Relaxed point defects in TlInSeS (R3m)

Each is one defect in a periodic cell, named by the atoms that it adds and removes. Nearby atoms may have rearranged, and its site needn't be the most stable one. Unless it was free, the lattice is the bulk crystal's, which may come from another functional.

One S vacancy (In12S11Se12Tl12, charge +2), loosely relaxed in r2SCAN+rVV10:
47
Lattice="-7.865 2.2704 -7.5325 -1.9663 -7.9465 -7.5325 -9.8313 1.1352 7.5325" pbc="T T T"
In -10.064 -3.289 -11.322
Se -5.989 -5.625 -10.107
Se -7.864 -2.374 -10.114
Se -9.756 -5.631 -10.013
Se -11.877 -2.2 -9.812
Tl -15.814 -4.489 -7.672
Tl -11.751 -4.563 -7.563
Tl -3.976 -4.565 -7.555
Tl -9.779 -1.156 -7.554
Tl -5.94 -1.152 -7.553
Tl -7.849 -4.529 -7.535
Tl -13.774 -1.142 -7.43
S -13.754 -3.394 -5.357
S -7.857 -6.81 -5.332
S -3.926 -6.791 -5.294
S -9.832 -3.401 -5.328
S -5.914 -3.412 -5.324
S -11.744 0.031 -5.319
S -7.848 -0.01 -5.291
In -13.78 -5.681 -3.96
In -3.945 -2.279 -3.967
In -9.85 -5.687 -3.912
In -5.928 -5.671 -3.913
In -11.745 -2.264 -3.92
In -7.881 -2.298 -3.91
In -9.813 1.144 -3.888
In -13.736 1.179 -3.928
In -15.499 -2.138 -3.847
In -5.915 0.877 -3.787
Se -7.893 -4.555 -2.365
Se -11.83 -4.535 -2.374
Se -1.956 -1.131 -2.388
Se -15.739 2.241 -2.378
Se -9.808 -1.168 -2.295
Se -5.879 -1.24 -2.281
Se -13.665 -1.074 -2.325
Se -11.812 2.307 -2.306
Tl -9.836 -3.515 -0.133
Tl -11.76 0.022 0.032
Tl -7.859 0.056 -0.029
Tl -3.918 0.054 -0.025
S -11.843 -2.303 2.163
S -7.846 -2.269 2.17
S -13.823 1.115 2.165
S -9.835 1.135 2.202
In -9.841 -1.144 3.568
Tl -9.82 1.133 7.35

One S vacancy (In12S11Se12Tl12, charge -2), relaxed in r2SCAN+rVV10:
47
Lattice="-7.865 2.2704 -7.5325 -1.9663 -7.9465 -7.5325 -9.8313 1.1352 7.5325" pbc="T T T"
Tl -9.819 -5.676 -14.866
In -9.605 -3.583 -11.78
Se -9.973 -5.752 -9.796
Se -5.851 -5.658 -9.802
Se -7.833 -2.228 -9.801
Tl -11.874 -4.413 -7.759
Tl -7.966 -4.597 -7.659
Tl -3.887 -4.633 -7.49
Tl -10 -1.182 -7.543
Tl -5.943 -1.057 -7.488
Tl -16.045 -4.444 -7.034
S -4.174 -7.052 -5.512
S -5.929 -3.42 -5.503
S -8.187 -0.1 -5.512
S -7.911 -6.834 -5.357
S -9.88 -3.433 -5.355
S -13.873 -3.345 -5.195
S -11.926 -0.077 -5.24
In -5.934 1.423 -4.258
In -5.917 -5.68 -4.041
In -7.878 -2.287 -4.036
In -3.893 -2.243 -4.028
In -13.705 -5.672 -3.89
In -9.8 -5.657 -3.886
In -11.778 -2.302 -3.856
In -9.936 1.068 -3.879
In -13.781 1.166 -3.865
In -15.519 -2.142 -3.503
Se -3.845 -4.575 -2.683
Se -5.886 -1.04 -2.681
Se -7.814 -4.513 -2.414
Se -9.769 -1.234 -2.375
Se -11.849 2.371 -2.384
Se -11.759 -4.529 -2.324
Se -1.924 -1.103 -2.293
Se -15.698 2.298 -2.329
Se -13.6 -1.041 -2.115
Tl -5.846 -3.369 -0.35
Tl -7.799 -0.118 -0.213
Tl -4.057 -0.132 -0.016
Tl -11.518 0.159 -0.015
Tl -9.924 -3.749 0.537
S -11.698 -1.952 2.044
S -13.447 1.069 2.039
S -9.711 1.202 2.239
S -7.869 -2.391 2.335
In -9.805 -1.081 3.645

One S vacancy (In12S11Se12Tl12, charge +1, atomic moments summing to 0.5 μB), loosely relaxed in r2SCAN+rVV10:
47
Lattice="-7.865 2.2704 -7.5325 -1.9663 -7.9465 -7.5325 -9.8313 1.1352 7.5325" pbc="T T T"
In -10.021 -3.307 -11.335
Se -5.976 -5.627 -10.031
Se -7.865 -2.359 -10.044
Se -9.776 -5.638 -9.944
Se -11.873 -2.2 -9.852
Tl -3.983 -4.607 -7.553
Tl -15.833 -4.487 -7.644
Tl -11.739 -4.54 -7.575
Tl -7.853 -4.533 -7.565
Tl -9.808 -1.156 -7.556
Tl -5.979 -1.147 -7.554
Tl -13.772 -1.133 -7.445
S -13.748 -3.375 -5.35
S -7.845 -6.807 -5.323
S -3.918 -6.784 -5.298
S -9.822 -3.391 -5.317
S -5.91 -3.411 -5.342
S -11.738 0.03 -5.314
S -7.838 -0.005 -5.301
In -13.787 -5.675 -3.962
In -3.939 -2.272 -4
In -9.848 -5.685 -3.918
In -5.922 -5.669 -3.916
In -11.752 -2.259 -3.919
In -7.873 -2.291 -3.915
In -15.539 -2.162 -3.855
In -9.803 1.149 -3.882
In -13.73 1.17 -3.924
In -5.909 0.932 -3.806
Se -7.897 -4.556 -2.366
Se -11.827 -4.534 -2.377
Se -1.962 -1.132 -2.382
Se -15.736 2.242 -2.379
Se -9.802 -1.174 -2.281
Se -5.878 -1.232 -2.324
Se -13.686 -1.089 -2.335
Se -11.814 2.316 -2.286
Tl -9.848 -3.538 -0.105
Tl -11.767 0.016 0.032
Tl -3.938 0.025 -0.029
Tl -7.838 0.058 -0.044
S -13.809 1.119 2.147
S -11.833 -2.299 2.152
S -7.826 -2.275 2.181
S -9.818 1.141 2.189
In -9.839 -1.153 3.567
Tl -9.842 1.116 7.326

One S vacancy (In12S11Se12Tl12, charge -1, atomic moments summing to 0.6 μB), relaxed in r2SCAN+rVV10:
47
Lattice="-7.865 2.2704 -7.5325 -1.9663 -7.9465 -7.5325 -9.8313 1.1352 7.5325" pbc="T T T"
Tl -9.839 -5.679 -14.942
In -9.657 -3.622 -11.691
Se -5.901 -5.658 -9.9
Se -7.855 -2.279 -9.905
Se -9.96 -5.745 -9.749
Tl -11.866 -4.42 -7.676
Tl -7.925 -4.581 -7.626
Tl -3.931 -4.622 -7.514
Tl -9.92 -1.161 -7.548
Tl -5.959 -1.101 -7.517
Tl -16.027 -4.426 -7.146
S -4.08 -6.987 -5.434
S -5.921 -3.419 -5.444
S -8.086 -0.041 -5.435
S -7.876 -6.813 -5.337
S -9.843 -3.414 -5.337
S -13.856 -3.341 -5.259
S -11.872 -0.043 -5.247
In -5.995 1.404 -4.169
In -5.902 -5.671 -3.971
In -7.863 -2.274 -3.972
In -3.91 -2.253 -4.034
In -13.73 -5.668 -3.943
In -9.813 -5.667 -3.897
In -11.761 -2.292 -3.869
In -13.763 1.178 -3.875
In -9.917 1.083 -3.831
In -15.52 -2.147 -3.6
Se -3.83 -4.56 -2.617
Se -5.865 -1.031 -2.621
Se -11.787 -4.536 -2.359
Se -7.828 -4.517 -2.375
Se -1.931 -1.108 -2.37
Se -15.721 2.274 -2.358
Se -9.782 -1.224 -2.329
Se -11.85 2.357 -2.332
Se -13.625 -1.052 -2.18
Tl -5.83 -3.357 -0.297
Tl -7.796 -0.118 -0.147
Tl -4.007 -0.075 -0.014
Tl -11.617 0.102 0.005
Tl -9.898 -3.76 0.44
S -11.728 -2.092 2.042
S -13.583 1.11 2.035
S -9.74 1.186 2.189
S -7.857 -2.379 2.273
In -9.811 -1.105 3.595

One Se vacancy (In12S12Se11Tl12, charge +2), relaxed in r2SCAN+rVV10:
47
Lattice="-7.865 2.2704 -7.5325 -1.9663 -7.9465 -7.5325 -9.8313 1.1352 7.5325" pbc="T T T"
In -9.829 -3.205 -11.618
Se -5.976 -5.671 -9.966
Se -7.895 -2.331 -9.971
Se -11.739 -2.296 -9.872
Tl -3.968 -4.564 -7.584
Tl -15.735 -4.535 -7.583
Tl -9.78 -1.14 -7.588
Tl -11.7 -4.593 -7.446
Tl -7.884 -4.541 -7.396
S -13.73 -3.442 -5.392
S -11.863 -0.037 -5.375
S -7.842 -6.805 -5.292
S -17.77 -3.449 -5.286
S -9.822 -3.385 -5.285
S -5.933 -3.42 -5.298
S -3.844 -6.861 -5.18
S -7.868 0.104 -5.17
In -5.73 1.038 -4.076
In -15.733 -2.27 -3.987
In -10.006 1.038 -4.027
In -13.753 -5.678 -3.915
In -9.833 -5.675 -3.875
In -5.889 -5.67 -3.862
In -11.813 -2.288 -3.904
In -7.859 -2.261 -3.855
In -3.94 -2.275 -3.882
In -13.789 1.137 -3.914
Se -13.801 -1.15 -2.389
Se -1.975 -1.139 -2.378
Se -15.725 2.245 -2.354
Se -11.743 2.267 -2.351
Se -11.822 -4.521 -2.347
Se -7.869 -4.541 -2.339
Se -9.813 -1.082 -2.343
Se -5.892 -1.077 -2.335
Tl -5.91 -3.414 -0.081
Tl -15.772 -0.004 -0.054
Tl -11.788 0.012 -0.12
Tl -3.908 0.047 -0.056
Tl -9.831 -3.414 -0.05
Tl -7.857 0.126 0.075
S -11.831 -2.189 2.124
S -7.877 -2.217 2.131
S -13.716 1.07 2.13
S -9.815 1.146 2.225
In -9.827 -1.121 3.612
Tl -9.839 1.126 7.476

One Se vacancy (In12S12Se11Tl12, charge -2), relaxed in r2SCAN+rVV10:
47
Lattice="-7.865 2.2704 -7.5325 -1.9663 -7.9465 -7.5325 -9.8313 1.1352 7.5325" pbc="T T T"
In -9.787 -3.684 -11.274
Se -5.798 -5.576 -9.704
Se -7.732 -2.231 -9.705
Tl -11.16 -4.6 -8.572
Tl -9.911 -1.238 -7.626
Tl -19.567 -4.481 -7.453
Tl -7.829 -4.525 -7.523
Tl -15.582 -4.594 -7.434
S -4.107 -6.905 -5.49
S -17.505 -3.296 -5.462
S -8.033 -0.106 -5.483
S -5.987 -3.463 -5.407
S -11.982 -0.106 -5.431
S -7.928 -6.854 -5.296
S -9.901 -3.43 -5.303
S -13.757 -3.467 -5.228
In -10.024 1.027 -4.284
In -7.916 -2.337 -3.954
In -9.892 -5.704 -3.929
In -5.978 -5.688 -3.948
In -11.826 -2.322 -3.91
In -15.674 -2.239 -3.853
In -3.881 -2.238 -3.875
In -13.818 1.137 -3.916
In -13.75 -5.667 -3.795
In -6.144 1.316 -3.715
Se -7.986 -4.61 -2.373
Se -9.793 -0.985 -2.441
Se -11.651 2.23 -2.435
Se -11.765 -4.507 -2.269
Se -4.229 -4.411 -2.257
Se -5.941 -1.449 -2.269
Se -13.675 -1.079 -2.32
Se -15.673 2.287 -2.27
Se -1.938 -1.115 -2.197
Tl -7.609 0.564 -0.985
Tl -4.055 -0.006 -0.097
Tl -6.122 -3.524 -0.007
Tl -13.674 -3.342 0.005
Tl -15.646 0.051 0.022
Tl -9.823 -3.247 0.114
Tl -11.707 0.063 0.143
S -7.923 -2.229 2.307
S -9.867 1.116 2.302
S -11.786 -2.294 2.416
S -13.781 1.158 2.416
In -9.818 -1.118 3.745

One Se vacancy (In12S12Se11Tl12, charge +1, atomic moments summing to 0.5 μB), relaxed in r2SCAN+rVV10:
47
Lattice="-7.865 2.2704 -7.5325 -1.9663 -7.9465 -7.5325 -9.8313 1.1352 7.5325" pbc="T T T"
In -9.826 -3.237 -11.624
Se -5.991 -5.673 -9.96
Se -7.908 -2.348 -9.956
Se -11.733 -2.322 -9.85
Tl -15.744 -4.566 -7.581
Tl -9.739 -1.147 -7.603
Tl -11.707 -4.582 -7.468
Tl -7.883 -4.543 -7.373
S -17.743 -3.437 -5.359
S -13.726 -3.445 -5.393
S -11.868 -0.036 -5.369
S -7.845 -6.802 -5.281
S -9.818 -3.387 -5.278
S -5.911 -3.409 -5.291
S -3.844 -6.858 -5.248
S -7.861 0.102 -5.232
In -9.988 1.05 -4.053
In -5.748 1.056 -4.09
In -15.737 -2.271 -3.989
In -13.762 -5.683 -3.911
In -9.835 -5.675 -3.875
In -5.877 -5.674 -3.858
In -11.814 -2.285 -3.901
In -7.856 -2.249 -3.854
In -13.786 1.135 -3.908
In -3.951 -2.281 -3.839
Se -13.811 -1.155 -2.375
Se -9.829 -1.064 -2.357
Se -15.741 2.237 -2.356
Se -11.736 2.247 -2.36
Se -11.835 -4.531 -2.348
Se -7.879 -4.546 -2.323
Se -5.914 -1.052 -2.319
Se -1.98 -1.141 -2.346
Tl -13.795 -3.402 -0.053
Tl -5.912 -3.414 -0.1
Tl -15.749 -0.016 -0.055
Tl -11.78 0.007 -0.101
Tl -3.899 0.089 -0.073
Tl -9.858 -3.408 -0.047
Tl -7.852 0.113 0.057
S -7.881 -2.214 2.135
S -11.823 -2.177 2.16
S -13.7 1.068 2.161
S -9.811 1.15 2.233
In -9.838 -1.128 3.62
Tl -9.837 1.131 7.503

One Se vacancy (In12S12Se11Tl12, charge -1, atomic moments summing to 0.6 μB), relaxed in r2SCAN+rVV10:
47
Lattice="-7.865 2.2704 -7.5325 -1.9663 -7.9465 -7.5325 -9.8313 1.1352 7.5325" pbc="T T T"
In -9.777 -3.659 -11.303
Se -5.865 -5.607 -9.766
Se -7.793 -2.273 -9.765
Se -11.998 -2.182 -9.792
Tl -11.2 -4.635 -8.454
Tl -9.862 -1.191 -7.599
Tl -15.606 -4.602 -7.463
Tl -19.591 -4.495 -7.501
Tl -7.828 -4.519 -7.485
S -17.56 -3.328 -5.457
S -4.01 -6.876 -5.384
S -5.976 -3.455 -5.359
S -11.943 -0.083 -5.406
S -7.96 -0.038 -5.381
S -7.904 -6.848 -5.288
S -13.769 -3.464 -5.263
S -9.883 -3.409 -5.29
In -10.005 1.036 -4.206
In -9.887 -5.701 -3.927
In -5.967 -5.687 -3.909
In -11.836 -2.32 -3.917
In -7.908 -2.323 -3.913
In -15.689 -2.241 -3.898
In -3.895 -2.247 -3.883
In -13.826 1.128 -3.926
In -13.76 -5.68 -3.841
In -6.097 1.307 -3.77
Se -7.964 -4.594 -2.351
Se -9.796 -1 -2.399
Se -11.668 2.233 -2.398
Se -11.79 -4.513 -2.294
Se -5.923 -1.353 -2.269
Se -13.709 -1.099 -2.336
Se -15.699 2.268 -2.298
Se -1.952 -1.124 -2.245
Tl -7.634 0.571 -0.915
Tl -3.995 0.018 -0.067
Tl -6.057 -3.49 -0.022
Tl -13.706 -3.357 -0.005
Tl -15.676 0.03 0.006
Tl -9.836 -3.266 0.079
Tl -11.728 0.046 0.121
S -7.922 -2.237 2.263
S -9.861 1.116 2.262
S -11.818 -2.337 2.385
S -13.83 1.155 2.383
In -9.836 -1.127 3.694

One Tl vacancy (In12S12Se12Tl11, charge -1), relaxed in r2SCAN+rVV10:
47
Lattice="-7.865 2.2704 -7.5325 -1.9663 -7.9465 -7.5325 -9.8313 1.1352 7.5325" pbc="T T T"
In -9.828 -3.421 -11.457
Se -9.835 -5.679 -9.873
Se -5.89 -5.686 -9.895
Se -11.776 -2.258 -9.895
Se -7.869 -2.26 -9.899
Tl -15.834 -4.53 -7.562
Tl -11.805 -4.512 -7.561
Tl -9.78 -1.034 -7.556
Tl -7.845 -4.528 -7.549
S -7.844 -6.813 -5.354
S -9.822 -3.392 -5.352
S -3.912 -6.825 -5.326
S -17.712 -3.415 -5.316
S -13.778 -3.412 -5.34
S -5.868 -3.388 -5.332
S -11.812 -0.014 -5.298
S -7.866 0.018 -5.324
In -13.752 -5.68 -3.928
In -9.821 -5.673 -3.936
In -5.857 -5.684 -3.941
In -15.762 -2.289 -3.928
In -11.8 -2.305 -3.889
In -3.894 -2.251 -3.909
In -7.851 -2.235 -3.938
In -13.792 1.145 -3.895
In -9.831 1.136 -3.915
In -5.909 1.145 -3.923
Se -11.79 -4.578 -2.375
Se -7.837 -4.529 -2.407
Se -13.782 -1.148 -2.373
Se -5.877 -1.124 -2.361
Se -1.927 -1.119 -2.394
Se -15.753 2.293 -2.383
Se -9.828 -1.14 -2.349
Se -11.805 2.274 -2.349
Tl -13.715 -3.481 -0.027
Tl -9.865 -3.501 -0.03
Tl -5.886 -3.404 -0.026
Tl -11.806 -0.006 -0.04
Tl -7.84 -0.021 -0.028
Tl -3.811 -0.012 -0.026
Tl -15.77 0.078 -0.028
S -11.784 -2.284 2.188
S -7.872 -2.286 2.188
S -13.77 1.147 2.191
S -9.819 1.14 2.157
In -9.823 -1.126 3.601

One interstitial S atom (In12S13Se12Tl12, charge -2), loosely relaxed in r2SCAN+rVV10:
49
Lattice="-7.865 2.2704 -7.5325 -1.9663 -7.9465 -7.5325 -9.8313 1.1352 7.5325" pbc="T T T"
In -9.817 -3.352 -11.605
Se -7.832 -2.141 -10.144
Se -5.903 -5.624 -10.017
Se -9.821 -5.54 -9.89
Tl -9.696 -2.394 -7.858
Tl -11.88 -4.588 -7.582
Tl -15.786 -4.451 -7.59
Tl -13.184 -1.011 -7.574
S -10.199 0.039 -7.579
Tl -7.67 -4.757 -7.52
Tl -3.995 -4.618 -7.548
Tl -6.153 -1.087 -7.51
Tl -8.117 1.961 -7.522
S -17.73 -3.397 -5.392
S -3.974 -6.834 -5.323
S -13.716 -3.295 -5.327
S -5.975 -3.323 -5.342
S -7.875 -6.71 -5.167
S -7.874 0.04 -5.138
S -9.844 -3.317 -5.02
S -11.905 0.076 -5
In -13.742 -5.573 -4.112
In -3.919 -2.169 -4.071
In -15.738 -2.235 -4.018
In -5.893 -5.607 -3.916
In -5.918 1.171 -3.909
In -9.795 -5.563 -3.754
In -7.861 -2.192 -3.771
In -13.819 1.171 -3.757
In -9.84 1.184 -3.825
In -11.809 -2.205 -3.679
Se -1.935 -0.937 -2.703
Se -3.886 -4.451 -2.566
Se -5.797 -1.111 -2.372
Se -15.779 2.33 -2.339
Se -11.79 2.396 -2.258
Se -11.846 -4.512 -2.249
Se -7.745 -4.44 -2.231
Se -13.872 -1.137 -2.19
Se -9.804 -1.017 -2.135
Tl -9.781 -3.425 -0.039
Tl -7.69 0.047 -0.027
Tl -11.864 0.106 -0.045
Tl -3.958 -0.014 0.072
S -11.824 -2.212 1.988
S -13.898 1.193 2.02
S -7.785 -2.198 2.123
S -9.669 1.237 2.066
In -9.812 -1.036 3.405

One interstitial Se atom (In12S12Se13Tl12, charge -2), loosely relaxed in r2SCAN+rVV10:
49
Lattice="-7.865 2.2704 -7.5325 -1.9663 -7.9465 -7.5325 -9.8313 1.1352 7.5325" pbc="T T T"
In -9.824 -3.355 -11.596
Se -7.852 -2.15 -10.128
Se -5.891 -5.626 -10.011
Se -9.825 -5.54 -9.885
Tl -9.733 -2.604 -7.836
Se -10.043 -0.022 -7.683
Tl -11.965 -4.668 -7.579
Tl -3.991 -4.603 -7.553
Tl -15.789 -4.456 -7.588
Tl -13.251 -1.031 -7.584
Tl -7.603 -4.81 -7.537
Tl -6.22 -1.08 -7.501
Tl -8.015 2.095 -7.499
S -17.713 -3.377 -5.386
S -3.975 -6.817 -5.327
S -13.71 -3.268 -5.332
S -5.981 -3.321 -5.337
S -7.879 -6.702 -5.171
S -7.858 0.059 -5.133
S -9.846 -3.309 -4.997
S -11.877 0.073 -5.04
In -13.745 -5.554 -4.14
In -3.924 -2.161 -4.072
In -15.739 -2.223 -3.997
In -5.901 -5.598 -3.916
In -5.912 1.185 -3.904
In -7.858 -2.182 -3.768
In -13.813 1.176 -3.787
In -9.833 1.196 -3.832
In -9.8 -5.571 -3.747
In -11.809 -2.187 -3.677
Se -1.955 -0.89 -2.692
Se -3.906 -4.459 -2.56
Se -5.796 -1.1 -2.374
Se -11.838 -4.494 -2.253
Se -15.78 2.324 -2.329
Se -11.808 2.388 -2.283
Se -7.757 -4.437 -2.223
Se -13.871 -1.116 -2.201
Se -9.801 -0.998 -2.136
Tl -9.786 -3.406 -0.042
Tl -11.877 0.105 -0.039
Tl -7.691 0.051 -0.021
Tl -3.953 -0.037 0.075
S -11.827 -2.205 2.015
S -13.926 1.189 2
S -7.794 -2.194 2.144
S -9.65 1.217 2.073
In -9.825 -1.03 3.446

One interstitial Se atom (In12S12Se13Tl12, charge -1, atomic moments summing to 0.6 μB), loosely relaxed in r2SCAN+rVV10:
49
Lattice="-7.865 2.2704 -7.5325 -1.9663 -7.9465 -7.5325 -9.8313 1.1352 7.5325" pbc="T T T"
In -9.819 -3.362 -11.568
Se -7.853 -2.179 -10.071
Se -5.881 -5.664 -9.96
Se -9.824 -5.556 -9.896
Se -9.87 0.41 -7.929
Tl -9.792 -2.302 -7.79
Tl -11.884 -4.649 -7.556
Tl -15.759 -4.515 -7.593
Tl -13.449 -1.043 -7.608
Tl -7.802 -4.778 -7.455
Tl -4.027 -4.563 -7.542
Tl -19.575 -4.438 -7.457
Tl -6.154 -1.082 -7.509
S -13.714 -3.268 -5.361
S -3.974 -6.803 -5.329
S -17.642 -3.374 -5.323
S -6.009 -3.374 -5.332
S -11.793 0.047 -5.153
S -7.872 0.034 -5.192
S -7.925 -6.734 -5.131
S -9.814 -3.421 -5.028
In -13.773 -5.525 -4.103
In -3.978 -2.225 -4.094
In -5.915 -5.633 -3.882
In -15.706 -2.244 -3.934
In -9.813 1.186 -3.86
In -5.911 1.17 -3.898
In -11.784 -2.204 -3.773
In -7.868 -2.21 -3.777
In -13.766 1.148 -3.825
In -9.838 -5.627 -3.687
Se -1.947 -1.023 -2.71
Se -3.909 -4.45 -2.523
Se -5.813 -1.106 -2.381
Se -11.89 -4.49 -2.284
Se -13.823 -1.11 -2.265
Se -15.786 2.265 -2.319
Se -11.786 2.335 -2.299
Se -7.764 -4.47 -2.191
Se -9.809 -1.042 -2.197
Tl -9.799 -3.409 -0.033
Tl -7.777 0.041 -0.024
Tl -11.847 0.074 -0.012
Tl -4.096 0.075 0.146
S -11.821 -2.26 2.022
S -7.777 -2.226 2.133
S -13.875 1.166 2.06
S -9.737 1.185 2.124
In -9.775 -1.113 3.43

One interstitial Tl atom (In12S12Se12Tl13, charge +3), loosely relaxed in r2SCAN+rVV10:
49
Lattice="-7.865 2.2704 -7.5325 -1.9663 -7.9465 -7.5325 -9.8313 1.1352 7.5325" pbc="T T T"
In -9.764 -3.427 -11.693
Se -5.973 -5.732 -9.94
Se -7.948 -2.309 -9.947
Se -9.882 -5.694 -9.828
Se -11.557 -2.909 -9.739
Tl -15.675 -4.346 -7.769
Tl -7.847 -4.535 -7.549
Tl -9.873 -1.204 -7.46
Tl -11.922 -4.765 -7.298
Tl -13.906 -1.229 -6.962
S -17.713 -3.42 -5.451
S -3.949 -6.856 -5.375
S -7.939 -6.835 -5.381
S -9.889 -3.453 -5.379
S -7.915 0.009 -5.366
S -11.844 -0.031 -5.313
S -13.772 -3.39 -5.202
S -5.694 -3.288 -5.122
In -3.531 -2.041 -4.825
In -5.887 1.204 -4.149
In -5.898 -5.812 -4.035
In -7.982 -2.202 -4.025
In -9.829 -5.671 -3.905
In -11.83 -2.282 -3.856
In -13.789 1.111 -3.861
In -9.842 1.132 -3.921
In -13.777 -5.668 -3.782
In -15.758 -2.289 -3.792
Se -7.721 -4.462 -2.546
Se -2.277 -1.321 -2.548
Se -9.898 -1.166 -2.422
Se -11.86 2.232 -2.426
Se -11.752 -4.562 -2.275
Se -13.783 -1.143 -2.267
Se -15.725 2.321 -2.28
Tl -4.955 -2.866 -2.169
Se -6.329 -0.614 -2.198
Tl -11.734 0.046 -0.274
Tl -13.81 -3.471 -0.169
Tl -9.634 -3.456 -0.238
Tl -15.816 -0.007 -0.165
Tl -0.148 -0.086 -0.118
Tl -4.017 -0.018 0.078
Tl -8.123 0.005 0.23
S -11.575 -2.395 1.936
S -13.762 1.387 1.948
S -7.85 -2.288 2.324
S -9.916 1.086 2.426
In -9.825 -1.154 3.744

One interstitial Tl atom (In12S12Se12Tl13, charge +1), loosely relaxed in r2SCAN+rVV10:
49
Lattice="-7.865 2.2704 -7.5325 -1.9663 -7.9465 -7.5325 -9.8313 1.1352 7.5325" pbc="T T T"
In -9.808 -3.415 -11.501
Se -5.892 -5.666 -10.024
Se -7.843 -2.271 -10.029
Se -11.754 -2.232 -9.979
Se -9.802 -5.662 -9.895
Tl -7.873 -4.547 -7.684
Tl -15.801 -4.573 -7.598
Tl -11.753 -4.465 -7.572
Tl -14.142 -1.368 -7.43
Tl -9.307 -1.585 -7.31
S -5.978 -3.454 -5.356
S -17.743 -3.432 -5.392
S -3.978 -6.86 -5.254
S -13.726 -3.381 -5.33
S -7.94 -0.002 -5.267
S -7.896 -6.814 -5.166
S -9.849 -3.436 -5.17
S -11.812 -0.007 -5.106
In -3.939 -2.277 -4.128
In -13.763 -5.664 -4.035
In -15.728 -2.277 -3.97
In -5.897 1.156 -3.973
In -7.869 -2.292 -3.858
In -9.881 -5.707 -3.822
In -5.919 -5.663 -3.841
In -11.794 -2.256 -3.788
In -13.751 1.129 -3.787
In -9.858 1.12 -3.798
Se -1.896 -1.099 -2.564
Se -5.852 -1.124 -2.462
Se -11.856 -4.562 -2.326
Se -7.881 -4.543 -2.315
Se -13.814 -1.162 -2.267
Se -15.78 2.231 -2.323
Se -9.779 -1.141 -2.236
Se -11.778 2.32 -2.232
Tl -3.749 -2.147 -0.637
Tl -9.895 -3.447 -0.062
Tl -11.763 0.021 -0.055
Tl -13.751 -3.378 -0.041
Tl -0.12 -0.064 -0.004
Tl -15.705 -0.003 -0.036
Tl -7.77 -0.007 -0.039
Tl -4.037 0.695 0.254
S -11.798 -2.307 2.095
S -13.794 1.148 2.093
S -9.778 1.165 2.136
S -7.82 -2.26 2.198
In -9.814 -1.142 3.49

One interstitial Tl atom (In12S12Se12Tl13, charge +2, atomic moments summing to 0.7 μB), relaxed in r2SCAN+rVV10:
49
Lattice="-7.865 2.2704 -7.5325 -1.9663 -7.9465 -7.5325 -9.8313 1.1352 7.5325" pbc="T T T"
In -9.852 -3.444 -11.581
Se -5.927 -5.686 -10.127
Se -7.881 -2.295 -10.12
Se -9.83 -5.683 -9.975
Tl -7.905 -4.566 -7.819
Tl -15.842 -4.605 -7.67
Tl -11.772 -4.49 -7.634
Tl -14.113 -1.339 -7.487
Tl -9.356 -1.666 -7.337
S -17.801 -3.467 -5.499
S -6.037 -3.488 -5.398
S -13.763 -3.4 -5.398
S -4.043 -6.889 -5.3
S -7.998 -0.048 -5.317
S -7.95 -6.843 -5.176
S -9.898 -3.467 -5.18
S -11.865 -0.037 -5.133
In -3.989 -2.309 -4.206
In -13.806 -5.683 -4.132
In -15.776 -2.3 -4.056
In -5.942 1.127 -4.059
In -5.955 -5.675 -3.874
In -7.895 -2.316 -3.888
In -9.898 1.096 -3.857
In -9.925 -5.73 -3.844
In -11.83 -2.282 -3.821
In -13.792 1.113 -3.816
Se -1.919 -1.111 -2.678
Se -3.908 -4.517 -2.502
Se -5.874 -1.133 -2.517
Se -11.906 -4.585 -2.357
Se -15.825 2.203 -2.354
Se -7.91 -4.563 -2.322
Se -13.849 -1.184 -2.316
Se -9.806 -1.151 -2.266
Se -11.799 2.301 -2.26
Tl -3.708 -2.122 -0.7
Tl -9.945 -3.47 -0.136
Tl -13.817 -3.408 -0.113
Tl -0.195 -0.105 -0.064
Tl -15.767 -0.048 -0.108
Tl -11.798 -0.005 -0.13
Tl -7.798 -0.018 -0.099
Tl -4.128 0.698 0.217
S -11.861 -2.343 2.001
S -13.854 1.111 1.997
S -7.859 -2.275 2.135
S -9.811 1.143 2.071
In -9.854 -1.173 3.406

One interstitial In atom (In13S12Se12Tl12, charge +3), loosely relaxed in r2SCAN+rVV10:
49
Lattice="-7.865 2.2704 -7.5325 -1.9663 -7.9465 -7.5325 -9.8313 1.1352 7.5325" pbc="T T T"
In -9.702 -3.397 -11.462
Se -9.778 -5.646 -9.93
Se -5.881 -5.592 -9.928
Se -7.774 -2.303 -9.928
Se -11.763 -2.259 -9.686
Tl -15.707 -4.719 -7.608
Tl -7.893 -4.566 -7.612
Tl -1.974 -7.941 -7.533
Tl -11.791 -4.653 -7.549
Tl -14.323 -1.457 -7.366
Tl -9.245 -1.449 -7.306
S -11.749 0.026 -5.728
S -13.731 -3.482 -5.36
S -17.626 -3.366 -5.421
S -7.971 -6.787 -5.301
S -9.86 -3.514 -5.305
S -3.894 -6.654 -5.226
S -5.963 -3.445 -5.189
S -7.712 -0.037 -5.235
In -3.961 -2.288 -4.053
In -11.785 -2.346 -4.013
In -15.674 -2.244 -3.991
In -13.826 1.188 -4
In -9.732 1.193 -4.022
In -13.804 -5.663 -3.851
In -5.827 1.239 -3.933
In -9.936 -5.737 -3.831
In -5.973 -5.675 -3.809
In -7.897 -2.331 -3.818
Se -13.661 -1.076 -2.563
Se -9.89 -1.08 -2.524
Se -11.776 2.19 -2.517
Se -7.972 -4.599 -2.309
Se -11.859 -4.532 -2.294
Se -15.761 2.212 -2.288
Se -2.051 -1.18 -2.209
Se -5.871 -1.109 -2.158
In -3.971 -2.29 -0.758
Tl -9.975 -3.294 -0.073
Tl -13.743 -3.194 -0.107
Tl -15.538 -0.085 -0.103
Tl -11.739 0.034 -0.042
Tl -7.954 0.061 -0.013
Tl -3.897 0.658 0.238
S -7.912 -2.205 2.181
S -11.811 -2.274 2.274
S -13.77 1.123 2.275
S -9.946 1.068 2.371
In -9.844 -1.178 3.682
